Relaxed structures from a DFT study of the reaction SiH3CH3(g) → SiH2CH3* + H* (dissociative adsorption; SiH2CH3 goes to the Ge atom and H to the Si atom) at neighbouring atoms of two dimers in one row (bare Si and bare Ge) on clean Si(001)-2×1

They can include metastable forms and reference structures, such as a clean host or a free molecule. Learned potentials proposed many of the starting structures, and made any amorphous part.

A slab (CGeH38Si112), relaxed in r2SCAN+rVV10 with the first 64 atoms held:
152
Lattice="15.3748 0 0 0 15.3748 0 0 0 27.5" pbc="T T F"
H 1.922 0.789 6
H 5.766 0.789 6
H 9.609 0.789 6
H 13.453 0.789 6
H 1.922 3.055 6
H 5.766 3.055 6
H 9.609 3.055 6
H 13.453 3.055 6
H 1.922 4.633 6
H 5.766 4.633 6
H 9.609 4.633 6
H 13.453 4.633 6
H 1.922 6.899 6
H 5.766 6.899 6
H 9.609 6.899 6
H 13.453 6.899 6
H 1.922 8.476 6
H 5.766 8.476 6
H 9.609 8.476 6
H 13.453 8.476 6
H 1.922 10.742 6
H 5.766 10.742 6
H 9.609 10.742 6
H 13.453 10.742 6
H 1.922 12.32 6
H 5.766 12.32 6
H 9.609 12.32 6
H 13.453 12.32 6
H 1.922 14.586 6
H 5.766 14.586 6
H 9.609 14.586 6
H 13.453 14.586 6
Si 1.922 1.922 6.968
Si 5.766 1.922 6.968
Si 9.609 1.922 6.968
Si 13.453 1.922 6.968
Si 1.922 5.766 6.968
Si 5.766 5.766 6.968
Si 9.609 5.766 6.968
Si 13.453 5.766 6.968
Si 1.922 9.609 6.968
Si 5.766 9.609 6.968
Si 9.609 9.609 6.968
Si 13.453 9.609 6.968
Si 1.922 13.453 6.968
Si 5.766 13.453 6.968
Si 9.609 13.453 6.968
Si 13.453 13.453 6.968
Si 0 1.922 8.327
Si 3.844 1.922 8.327
Si 7.687 1.922 8.327
Si 11.531 1.922 8.327
Si 0 5.766 8.327
Si 3.844 5.766 8.327
Si 7.687 5.766 8.327
Si 11.531 5.766 8.327
Si 0 9.609 8.327
Si 3.844 9.609 8.327
Si 7.687 9.609 8.327
Si 11.531 9.609 8.327
Si 0 13.453 8.327
Si 3.844 13.453 8.327
Si 7.687 13.453 8.327
Si 11.531 13.453 8.327
Si 3.908 0.001 9.68
Si 7.674 -0.001 9.687
Si 11.591 -0.001 9.686
Si 15.358 0.001 9.685
Si 3.861 3.844 9.686
Si 7.626 3.844 9.683
Si 11.548 3.841 9.682
Si 15.31 3.843 9.681
Si 3.908 7.687 9.68
Si 7.674 7.689 9.687
Si 11.593 7.69 9.682
Si 15.358 7.687 9.683
Si 3.862 11.53 9.686
Si 7.624 11.53 9.683
Si 11.546 11.531 9.685
Si 15.31 11.531 9.68
Si 1.954 0.001 10.938
Si 1.89 3.844 10.939
Si 9.583 3.841 10.94
Si 1.953 7.687 10.937
Si 9.643 7.695 10.949
Si 1.89 11.531 10.938
Si 9.579 11.525 10.944
Si 9.639 15.367 10.955
Si 5.794 0.004 11.138
Si 13.481 0.002 11.141
Si 5.738 3.847 11.142
Si 13.423 3.842 11.139
Si 5.792 7.686 11.137
Si 13.482 7.687 11.137
Si 5.738 11.528 11.144
Si 13.425 11.533 11.136
Si 1.921 1.923 12.267
Si 9.605 1.922 12.274
Si 1.919 5.767 12.265
Si 9.612 5.762 12.257
Si 1.916 9.608 12.264
Si 9.597 9.617 12.283
Si 9.602 13.44 12.279
Si 1.922 13.454 12.264
Si 5.767 1.925 12.548
Si 13.442 5.763 12.543
Si 5.769 9.601 12.55
Si 13.445 9.612 12.539
Si 5.767 13.458 12.543
Si 13.455 13.453 12.547
Si 13.449 1.922 12.552
Si 5.771 5.77 12.551
Si 3.74 1.815 13.801
Si 11.421 1.82 13.807
Si 0.105 2.028 13.803
Si 7.787 2.041 13.812
Si 0.095 5.652 13.793
Si 7.818 5.674 13.772
Si 3.736 5.871 13.799
Si 11.42 5.887 13.8
Si 3.735 9.496 13.795
Si 11.429 9.496 13.804
Si 0.095 9.723 13.795
Si 7.795 9.697 13.804
Si 0.108 13.348 13.801
Si 7.781 13.352 13.809
Si 11.431 13.546 13.802
Si 3.742 13.563 13.796
Si 0.997 0.001 14.535
Si 8.664 0.006 14.527
Si 2.852 3.842 14.533
Si 10.54 3.857 14.529
Si 0.959 7.687 14.52
Si 2.862 11.532 14.525
Si 10.558 11.519 14.543
Si 8.614 7.684 14.694
Si 8.316 3.869 15.246
Si 3.178 7.684 15.246
Si 10.886 15.369 15.245
Si 3.222 0 15.261
Si 0.627 3.845 15.259
Si 10.94 7.691 15.3
Si 0.641 11.531 15.254
Ge 8.273 11.527 15.388
H 5.939 6.505 16.302
H 8.058 7.672 16.368
H 5.711 9.574 16.496
Si 6.727 7.427 17.145
C 5.967 9.087 17.439
H 5.045 8.963 18.012
H 6.646 9.737 17.991
H 7.226 6.759 18.368

A slab (CGeH38Si112), relaxed in r2SCAN+rVV10 with the first 64 atoms held:
152
Lattice="15.3748 0 0 0 15.3748 0 0 0 27.5" pbc="T T F"
H 1.922 0.789 6
H 5.766 0.789 6
H 9.609 0.789 6
H 13.453 0.789 6
H 1.922 3.055 6
H 5.766 3.055 6
H 9.609 3.055 6
H 13.453 3.055 6
H 1.922 4.633 6
H 5.766 4.633 6
H 9.609 4.633 6
H 13.453 4.633 6
H 1.922 6.899 6
H 5.766 6.899 6
H 9.609 6.899 6
H 13.453 6.899 6
H 1.922 8.476 6
H 5.766 8.476 6
H 9.609 8.476 6
H 13.453 8.476 6
H 1.922 10.742 6
H 5.766 10.742 6
H 9.609 10.742 6
H 13.453 10.742 6
H 1.922 12.32 6
H 5.766 12.32 6
H 9.609 12.32 6
H 13.453 12.32 6
H 1.922 14.586 6
H 5.766 14.586 6
H 9.609 14.586 6
H 13.453 14.586 6
Si 1.922 1.922 6.968
Si 5.766 1.922 6.968
Si 9.609 1.922 6.968
Si 13.453 1.922 6.968
Si 1.922 5.766 6.968
Si 5.766 5.766 6.968
Si 9.609 5.766 6.968
Si 13.453 5.766 6.968
Si 1.922 9.609 6.968
Si 5.766 9.609 6.968
Si 9.609 9.609 6.968
Si 13.453 9.609 6.968
Si 1.922 13.453 6.968
Si 5.766 13.453 6.968
Si 9.609 13.453 6.968
Si 13.453 13.453 6.968
Si 0 1.922 8.327
Si 3.844 1.922 8.327
Si 7.687 1.922 8.327
Si 11.531 1.922 8.327
Si 0 5.766 8.327
Si 3.844 5.766 8.327
Si 7.687 5.766 8.327
Si 11.531 5.766 8.327
Si 0 9.609 8.327
Si 3.844 9.609 8.327
Si 7.687 9.609 8.327
Si 11.531 9.609 8.327
Si 0 13.453 8.327
Si 3.844 13.453 8.327
Si 7.687 13.453 8.327
Si 11.531 13.453 8.327
Si 3.907 0.001 9.68
Si 7.672 -0.001 9.687
Si 11.591 -0.001 9.684
Si 15.358 0 9.684
Si 3.861 3.844 9.685
Si 7.625 3.844 9.683
Si 11.547 3.842 9.683
Si 15.309 3.843 9.681
Si 3.909 7.687 9.679
Si 7.676 7.69 9.689
Si 11.593 7.689 9.683
Si 15.359 7.687 9.684
Si 3.863 11.531 9.686
Si 7.625 11.53 9.684
Si 11.547 11.531 9.684
Si 15.311 11.53 9.681
Si 1.953 0.001 10.939
Si 1.889 3.842 10.938
Si 9.581 3.844 10.942
Si 1.955 7.687 10.937
Si 1.891 11.531 10.939
Si 9.582 11.527 10.944
Si 9.644 7.698 10.953
Si 9.638 15.369 10.951
Si 5.79 0.004 11.139
Si 13.48 0.001 11.138
Si 5.737 3.844 11.142
Si 13.423 3.843 11.138
Si 5.793 7.688 11.138
Si 13.481 7.685 11.138
Si 5.739 11.531 11.145
Si 13.424 11.528 11.136
Si 1.918 1.922 12.268
Si 9.606 1.922 12.272
Si 1.92 5.765 12.264
Si 9.611 5.765 12.262
Si 1.922 9.608 12.266
Si 9.605 9.623 12.286
Si 9.603 13.443 12.274
Si 1.919 13.453 12.265
Si 13.448 1.922 12.547
Si 5.769 5.768 12.548
Si 13.444 5.763 12.545
Si 13.446 9.607 12.543
Si 5.762 13.46 12.546
Si 13.453 13.451 12.54
Si 5.764 1.922 12.553
Si 5.772 9.605 12.551
Si 3.734 1.813 13.805
Si 11.423 1.816 13.805
Si 0.1 2.03 13.801
Si 7.789 2.038 13.811
Si 0.1 5.655 13.796
Si 7.811 5.67 13.775
Si 3.738 5.867 13.796
Si 11.421 5.88 13.803
Si 3.741 9.502 13.8
Si 11.433 9.491 13.816
Si 0.1 9.714 13.795
Si 7.8 9.705 13.8
Si 0.101 13.344 13.797
Si 7.783 13.361 13.802
Si 11.431 13.543 13.797
Si 3.734 13.563 13.802
Si 0.977 -0.001 14.536
Si 8.681 0.007 14.523
Si 2.846 3.842 14.532
Si 10.538 3.851 14.529
Si 0.976 7.684 14.532
Si 2.851 11.531 14.53
Si 10.564 11.517 14.55
Si 8.604 7.686 14.692
Si 8.315 3.865 15.246
Si 3.203 7.682 15.248
Si 10.904 15.365 15.249
Si 3.201 -0.001 15.261
Si 0.623 3.845 15.261
Si 10.926 7.679 15.301
Si 0.625 11.527 15.255
Ge 8.273 11.542 15.382
H 7.759 7.506 16.22
H 5.947 9.776 16.984
Si 7.759 8.239 17.598
H 8.886 9.19 17.573
H 5.291 8.281 17.673
C 6.09 9.019 17.758
H 8.02 7.11 18.518
H 6.009 9.511 18.731

A slab (CGeH38Si112), relaxed in r2SCAN+rVV10 with the first 64 atoms held:
152
Lattice="15.3748 0 0 0 15.3748 0 0 0 27.5" pbc="T T F"
H 1.922 0.789 6
H 5.766 0.789 6
H 9.609 0.789 6
H 13.453 0.789 6
H 1.922 3.055 6
H 5.766 3.055 6
H 9.609 3.055 6
H 13.453 3.055 6
H 1.922 4.633 6
H 5.766 4.633 6
H 9.609 4.633 6
H 13.453 4.633 6
H 1.922 6.899 6
H 5.766 6.899 6
H 9.609 6.899 6
H 13.453 6.899 6
H 1.922 8.476 6
H 5.766 8.476 6
H 9.609 8.476 6
H 13.453 8.476 6
H 1.922 10.742 6
H 5.766 10.742 6
H 9.609 10.742 6
H 13.453 10.742 6
H 1.922 12.32 6
H 5.766 12.32 6
H 9.609 12.32 6
H 13.453 12.32 6
H 1.922 14.586 6
H 5.766 14.586 6
H 9.609 14.586 6
H 13.453 14.586 6
Si 1.922 1.922 6.968
Si 5.766 1.922 6.968
Si 9.609 1.922 6.968
Si 13.453 1.922 6.968
Si 1.922 5.766 6.968
Si 5.766 5.766 6.968
Si 9.609 5.766 6.968
Si 13.453 5.766 6.968
Si 1.922 9.609 6.968
Si 5.766 9.609 6.968
Si 9.609 9.609 6.968
Si 13.453 9.609 6.968
Si 1.922 13.453 6.968
Si 5.766 13.453 6.968
Si 9.609 13.453 6.968
Si 13.453 13.453 6.968
Si 0 1.922 8.327
Si 3.844 1.922 8.327
Si 7.687 1.922 8.327
Si 11.531 1.922 8.327
Si 0 5.766 8.327
Si 3.844 5.766 8.327
Si 7.687 5.766 8.327
Si 11.531 5.766 8.327
Si 0 9.609 8.327
Si 3.844 9.609 8.327
Si 7.687 9.609 8.327
Si 11.531 9.609 8.327
Si 0 13.453 8.327
Si 3.844 13.453 8.327
Si 7.687 13.453 8.327
Si 11.531 13.453 8.327
Si 3.907 0.001 9.679
Si 7.674 -0.001 9.687
Si 11.591 -0.001 9.686
Si 15.357 0 9.685
Si 3.859 3.844 9.685
Si 7.626 3.844 9.682
Si 11.549 3.842 9.684
Si 15.309 3.844 9.682
Si 3.908 7.687 9.679
Si 7.674 7.689 9.687
Si 11.594 7.689 9.683
Si 15.358 7.687 9.685
Si 3.861 11.53 9.685
Si 7.626 11.53 9.683
Si 11.549 11.532 9.685
Si 15.311 11.531 9.681
Si 1.953 0 10.937
Si 1.889 3.844 10.94
Si 9.582 3.844 10.94
Si 1.954 7.687 10.938
Si 9.643 7.696 10.949
Si 1.89 11.53 10.939
Si 9.582 11.529 10.941
Si 9.639 15.367 10.954
Si 5.792 0.002 11.135
Si 13.48 0.001 11.142
Si 5.737 3.846 11.139
Si 13.424 3.844 11.144
Si 5.792 7.687 11.136
Si 13.482 7.686 11.14
Si 5.738 11.529 11.141
Si 13.426 11.53 11.141
Si 1.921 1.921 12.265
Si 9.605 1.922 12.271
Si 1.92 5.766 12.267
Si 9.607 5.764 12.261
Si 1.922 9.607 12.267
Si 9.602 9.622 12.277
Si 9.601 13.44 12.281
Si 1.922 13.453 12.264
Si 5.764 1.924 12.543
Si 5.767 5.768 12.547
Si 5.77 9.604 12.546
Si 13.449 9.607 12.546
Si 5.764 13.456 12.541
Si 13.453 13.453 12.548
Si 13.45 1.921 12.554
Si 13.446 5.766 12.552
Si 3.739 1.816 13.797
Si 11.419 1.819 13.807
Si 0.107 2.026 13.803
Si 7.784 2.035 13.802
Si 0.103 5.659 13.803
Si 7.808 5.668 13.776
Si 3.74 5.875 13.799
Si 11.415 5.885 13.803
Si 3.742 9.5 13.798
Si 11.426 9.501 13.806
Si 0.103 9.712 13.8
Si 7.799 9.704 13.791
Si 0.108 13.349 13.8
Si 7.777 13.347 13.807
Si 11.428 13.545 13.806
Si 3.74 13.561 13.795
Si 1.002 0 14.534
Si 8.657 0 14.523
Si 2.856 3.845 14.532
Si 10.535 3.854 14.529
Si 0.991 7.686 14.539
Si 2.86 11.531 14.53
Si 10.554 11.521 14.554
Si 8.595 7.687 14.688
Si 8.309 3.857 15.241
Si 0.636 11.53 15.25
Si 10.878 15.369 15.246
Si 3.227 0 15.259
Si 0.634 3.842 15.258
Si 3.219 7.688 15.262
Si 10.92 7.692 15.291
Ge 8.26 11.524 15.39
H 7.707 7.607 16.201
Si 8.05 7.882 17.702
H 8.86 9.115 17.711
H 9.832 6.206 17.929
H 6.686 8.128 18.228
H 8.244 5.495 18.269
C 8.867 6.38 18.404
H 9.032 6.53 19.474

A slab (CGeH40Si112), relaxed in r2SCAN+rVV10 with the first 64 atoms held:
154
Lattice="15.3748 0 0 0 15.3748 0 0 0 27.5" pbc="T T F"
H 1.922 0.789 6
H 5.766 0.789 6
H 9.609 0.789 6
H 13.453 0.789 6
H 1.922 3.055 6
H 5.766 3.055 6
H 9.609 3.055 6
H 13.453 3.055 6
H 1.922 4.633 6
H 5.766 4.633 6
H 9.609 4.633 6
H 13.453 4.633 6
H 1.922 6.899 6
H 5.766 6.899 6
H 9.609 6.899 6
H 13.453 6.899 6
H 1.922 8.476 6
H 5.766 8.476 6
H 9.609 8.476 6
H 13.453 8.476 6
H 1.922 10.742 6
H 5.766 10.742 6
H 9.609 10.742 6
H 13.453 10.742 6
H 1.922 12.32 6
H 5.766 12.32 6
H 9.609 12.32 6
H 13.453 12.32 6
H 1.922 14.586 6
H 5.766 14.586 6
H 9.609 14.586 6
H 13.453 14.586 6
Si 1.922 1.922 6.968
Si 5.766 1.922 6.968
Si 9.609 1.922 6.968
Si 13.453 1.922 6.968
Si 1.922 5.766 6.968
Si 5.766 5.766 6.968
Si 9.609 5.766 6.968
Si 13.453 5.766 6.968
Si 1.922 9.609 6.968
Si 5.766 9.609 6.968
Si 9.609 9.609 6.968
Si 13.453 9.609 6.968
Si 1.922 13.453 6.968
Si 5.766 13.453 6.968
Si 9.609 13.453 6.968
Si 13.453 13.453 6.968
Si 0 1.922 8.327
Si 3.844 1.922 8.327
Si 7.687 1.922 8.327
Si 11.531 1.922 8.327
Si 0 5.766 8.327
Si 3.844 5.766 8.327
Si 7.687 5.766 8.327
Si 11.531 5.766 8.327
Si 0 9.609 8.327
Si 3.844 9.609 8.327
Si 7.687 9.609 8.327
Si 11.531 9.609 8.327
Si 0 13.453 8.327
Si 3.844 13.453 8.327
Si 7.687 13.453 8.327
Si 11.531 13.453 8.327
Si 3.904 0.002 9.679
Si 7.675 0.001 9.688
Si 11.588 0 9.687
Si 15.353 0.001 9.686
Si 3.866 3.843 9.688
Si 7.631 3.845 9.688
Si 11.546 3.842 9.687
Si 15.315 3.842 9.679
Si 3.904 7.686 9.679
Si 7.664 7.688 9.682
Si 11.583 7.689 9.684
Si 15.355 7.687 9.684
Si 3.863 11.531 9.685
Si 7.635 11.529 9.684
Si 11.553 11.531 9.682
Si 15.313 11.532 9.678
Si 1.95 0.002 10.937
Si 1.893 3.843 10.94
Si 1.95 7.686 10.937
Si 9.626 7.697 10.944
Si 1.891 11.532 10.937
Si 9.592 11.521 10.947
Si 9.585 3.847 10.957
Si 9.637 15.371 10.958
Si 5.79 0.01 11.133
Si 5.743 3.847 11.148
Si 13.429 3.835 11.134
Si 5.786 7.681 11.136
Si 13.474 7.689 11.135
Si 5.745 11.529 11.136
Si 13.431 11.536 11.137
Si 13.477 15.372 11.146
Si 1.922 1.921 12.267
Si 9.611 1.922 12.29
Si 1.922 5.766 12.267
Si 9.577 5.778 12.262
Si 1.918 9.608 12.261
Si 9.608 9.608 12.272
Si 9.64 13.441 12.265
Si 1.916 13.455 12.263
Si 13.466 5.758 12.53
Si 5.762 9.605 12.539
Si 13.454 9.611 12.538
Si 5.753 13.461 12.53
Si 5.768 1.923 12.556
Si 13.453 1.921 12.555
Si 5.775 5.766 12.559
Si 13.442 13.453 12.557
Si 3.737 1.815 13.803
Si 11.433 1.806 13.827
Si 0.108 2.027 13.805
Si 7.789 2.041 13.827
Si 0.108 5.654 13.803
Si 7.811 5.71 13.803
Si 11.426 5.797 13.753
Si 3.739 5.876 13.799
Si 3.734 9.501 13.789
Si 7.799 9.597 13.765
Si 11.418 9.606 13.772
Si 0.104 9.718 13.796
Si 0.102 13.347 13.8
Si 7.792 13.428 13.75
Si 11.407 13.505 13.804
Si 3.732 13.564 13.791
Si 8.718 0.036 14.544
Si 2.852 3.847 14.534
Si 10.501 3.811 14.547
Si 0.985 7.689 14.534
Si 2.853 11.531 14.527
Si 0.992 15.371 14.539
Si 8.374 7.669 14.986
Si 10.78 7.692 14.998
Si 10.868 11.542 14.993
Ge 8.422 11.521 15.071
Si 8.288 3.873 15.249
Si 10.933 15.345 15.246
Si 0.629 3.842 15.265
Si 3.212 7.692 15.256
Si 0.629 11.531 15.258
Si 3.219 15.372 15.263
H 7.853 7.69 16.385
H 11.337 7.666 16.382
H 11.405 11.523 16.385
H 5.196 12.35 16.509
H 5.271 10.579 16.599
C 5.575 11.506 17.091
Si 7.44 11.597 17.232
H 7.861 12.869 17.877
H 7.968 10.461 18.032
H 5.107 11.537 18.077

A slab (CGeH38Si112), relaxed in r2SCAN+rVV10 with the first 64 atoms held:
152
Lattice="15.3748 0 0 0 15.3748 0 0 0 27.5" pbc="T T F"
H 1.922 0.789 6
H 5.766 0.789 6
H 9.609 0.789 6
H 13.453 0.789 6
H 1.922 3.055 6
H 5.766 3.055 6
H 9.609 3.055 6
H 13.453 3.055 6
H 1.922 4.633 6
H 5.766 4.633 6
H 9.609 4.633 6
H 13.453 4.633 6
H 1.922 6.899 6
H 5.766 6.899 6
H 9.609 6.899 6
H 13.453 6.899 6
H 1.922 8.476 6
H 5.766 8.476 6
H 9.609 8.476 6
H 13.453 8.476 6
H 1.922 10.742 6
H 5.766 10.742 6
H 9.609 10.742 6
H 13.453 10.742 6
H 1.922 12.32 6
H 5.766 12.32 6
H 9.609 12.32 6
H 13.453 12.32 6
H 1.922 14.586 6
H 5.766 14.586 6
H 9.609 14.586 6
H 13.453 14.586 6
Si 1.922 1.922 6.968
Si 5.766 1.922 6.968
Si 9.609 1.922 6.968
Si 13.453 1.922 6.968
Si 1.922 5.766 6.968
Si 5.766 5.766 6.968
Si 9.609 5.766 6.968
Si 13.453 5.766 6.968
Si 1.922 9.609 6.968
Si 5.766 9.609 6.968
Si 9.609 9.609 6.968
Si 13.453 9.609 6.968
Si 1.922 13.453 6.968
Si 5.766 13.453 6.968
Si 9.609 13.453 6.968
Si 13.453 13.453 6.968
Si 0 1.922 8.327
Si 3.844 1.922 8.327
Si 7.687 1.922 8.327
Si 11.531 1.922 8.327
Si 0 5.766 8.327
Si 3.844 5.766 8.327
Si 7.687 5.766 8.327
Si 11.531 5.766 8.327
Si 0 9.609 8.327
Si 3.844 9.609 8.327
Si 7.687 9.609 8.327
Si 11.531 9.609 8.327
Si 0 13.453 8.327
Si 3.844 13.453 8.327
Si 7.687 13.453 8.327
Si 11.531 13.453 8.327
Si 3.902 0.003 9.677
Si 7.672 0.001 9.685
Si 11.586 -0.001 9.687
Si 15.353 0.001 9.686
Si 3.863 3.843 9.686
Si 7.628 3.845 9.685
Si 11.545 3.843 9.686
Si 15.316 3.842 9.679
Si 3.904 7.686 9.678
Si 7.668 7.688 9.685
Si 11.583 7.689 9.686
Si 15.357 7.687 9.683
Si 3.864 11.531 9.684
Si 7.64 11.528 9.688
Si 11.553 11.53 9.685
Si 15.315 11.532 9.678
Si 1.949 0.003 10.937
Si 1.893 3.843 10.941
Si 1.951 7.685 10.938
Si 1.893 11.532 10.936
Si 9.581 3.845 10.953
Si 9.63 7.692 10.954
Si 9.598 11.516 10.958
Si 9.633 15.368 10.955
Si 5.787 0.011 11.129
Si 13.477 0 11.144
Si 5.74 3.847 11.144
Si 13.43 3.835 11.132
Si 5.785 7.681 11.134
Si 13.477 7.688 11.135
Si 5.745 11.53 11.135
Si 13.433 11.538 11.136
Si 1.923 1.921 12.269
Si 9.604 1.919 12.281
Si 1.926 5.765 12.268
Si 9.573 5.771 12.27
Si 1.921 9.608 12.26
Si 9.605 9.601 12.292
Si 9.636 13.44 12.269
Si 1.917 13.455 12.261
Si 13.473 5.759 12.529
Si 5.758 9.606 12.536
Si 13.47 9.612 12.535
Si 5.75 13.464 12.525
Si 5.765 1.924 12.551
Si 13.452 1.923 12.554
Si 5.773 5.765 12.555
Si 13.449 13.456 12.554
Si 7.785 13.434 13.748
Si 3.738 1.816 13.805
Si 11.425 1.817 13.814
Si 0.108 2.028 13.805
Si 7.785 2.045 13.821
Si 0.112 5.655 13.804
Si 7.803 5.704 13.803
Si 11.439 5.796 13.757
Si 3.742 5.873 13.801
Si 3.735 9.502 13.789
Si 7.785 9.596 13.772
Si 11.448 9.61 13.779
Si 0.113 9.721 13.8
Si 0.107 13.347 13.799
Si 11.419 13.528 13.799
Si 3.732 13.566 13.79
Si 0.993 -0.001 14.539
Si 8.709 0.042 14.54
Si 2.854 3.846 14.538
Si 10.493 3.821 14.543
Si 0.991 7.689 14.535
Si 2.856 11.533 14.526
Si 10.758 7.692 14.941
Si 10.85 11.555 14.929
Si 8.358 7.664 14.984
Ge 8.414 11.525 15.067
Si 10.924 15.364 15.239
Si 0.631 3.842 15.265
Si 8.277 3.872 15.253
Si 3.217 7.692 15.256
Si 0.633 11.535 15.263
Si 3.22 15.373 15.264
H 7.852 7.68 16.387
H 5.208 12.368 16.521
H 5.278 10.597 16.615
C 5.587 11.524 17.104
Si 7.453 11.609 17.237
H 7.883 12.881 17.875
H 7.982 10.471 18.034
H 5.123 11.559 18.091
